Relaxed surfaces of NbGaGe (Cmcm)

Miller indices refer to the conventional cell with roughly a = 3.7 Å, b = 14.5 Å, c = 3.7 Å. A slab's termination, or an adsorbate's site, needn't be the most stable one. Unless it was free, the lattice is the bulk crystal's, which may come from another functional.

A (131) slab with N added as an adsorbate (8 Ga, 8 Ge, 1 N and 8 Nb atoms), relaxed in r2SCAN with the first 12 atoms held:
25
Lattice="5.2032 0 0 -1.3058 8.2058 0 0 0 21.8882" pbc="T T F"
Ge 3.226 3.166 5.97
Ge 4.534 0.867 6.073
Ga 1.934 5.914 6.216
Ga -0.571 6.079 6.186
Nb 1.948 0.525 6.419
Nb 0.641 3.346 6.52
Nb 3.258 7.271 8.341
Ge 0.62 1.673 8.508
Ga -0.66 4.73 8.511
Ga 1.949 4.702 8.539
Nb 3.266 2.17 8.592
Ge 0.672 7.561 8.669
Ge 3.24 0.65 10.716
Nb 0.622 5.978 10.746
Ge 3.251 6.504 10.846
Ga 1.959 3.481 10.871
Ga 4.554 3.464 10.86
Nb 0.656 0.951 11.042
Nb 3.289 4.887 12.846
Ge -0.665 7.324 13.129
Nb 1.926 7.948 13.099
Ga 1.925 2.474 13.341
Ga 4.608 2.507 13.377
Ge 0.731 5.239 13.433
N 3.26 1.263 14.175

A (131) slab with N added as an adsorbate (8 Ga, 8 Ge, 1 N and 8 Nb atoms), relaxed in r2SCAN with the first 12 atoms held:
25
Lattice="5.2032 0 0 -1.3058 8.2058 0 0 0 21.8882" pbc="T T F"
Ge 3.226 3.166 5.97
Ge 4.534 0.867 6.073
Ga 1.934 5.914 6.216
Ga -0.571 6.079 6.186
Nb 1.948 0.525 6.419
Nb 0.641 3.346 6.52
Nb 3.258 7.271 8.341
Ge 0.62 1.673 8.508
Ga -0.66 4.73 8.511
Ga 1.949 4.702 8.539
Nb 3.266 2.17 8.592
Ge 0.672 7.561 8.669
Ge 3.192 0.579 10.722
Nb 0.69 5.994 10.747
Ga 4.583 3.46 10.844
Ga 1.958 3.457 10.86
Nb 0.612 0.898 10.982
Ge 3.327 6.585 10.971
Nb 3.165 4.849 12.939
Nb 1.906 7.803 13.149
Ga 4.437 2.316 13.269
Ga 1.903 2.378 13.297
Ge 0.538 5.26 13.33
Ge 0.644 0.223 13.744
N 2.208 6.095 14.117

A (131) slab (8 Ga, 8 Ge and 8 Nb atoms), relaxed in r2SCAN with the first 12 atoms held:
24
Lattice="5.2032 0 0 -1.3058 8.2058 0 0 0 21.8882" pbc="T T F"
Ge 3.226 3.166 5.97
Ge 4.534 0.867 6.073
Ga 1.934 5.914 6.216
Ga -0.571 6.079 6.186
Nb 1.948 0.525 6.419
Nb 0.641 3.346 6.52
Nb 3.258 7.271 8.341
Ge 0.62 1.673 8.508
Ga -0.66 4.73 8.511
Ga 1.949 4.702 8.539
Nb 3.266 2.17 8.592
Ge 0.672 7.561 8.669
Ge 3.222 0.649 10.718
Ga 1.945 3.507 10.85
Nb 0.628 6.036 10.799
Ga 4.552 3.478 10.871
Ge 3.274 6.538 10.886
Nb 0.636 0.937 11.05
Nb 3.258 4.853 12.867
Nb 1.948 7.693 12.968
Ga 4.474 2.142 13.192
Ga 1.971 2.275 13.165
Ge -0.637 7.33 13.312
Ge 0.674 5.035 13.414
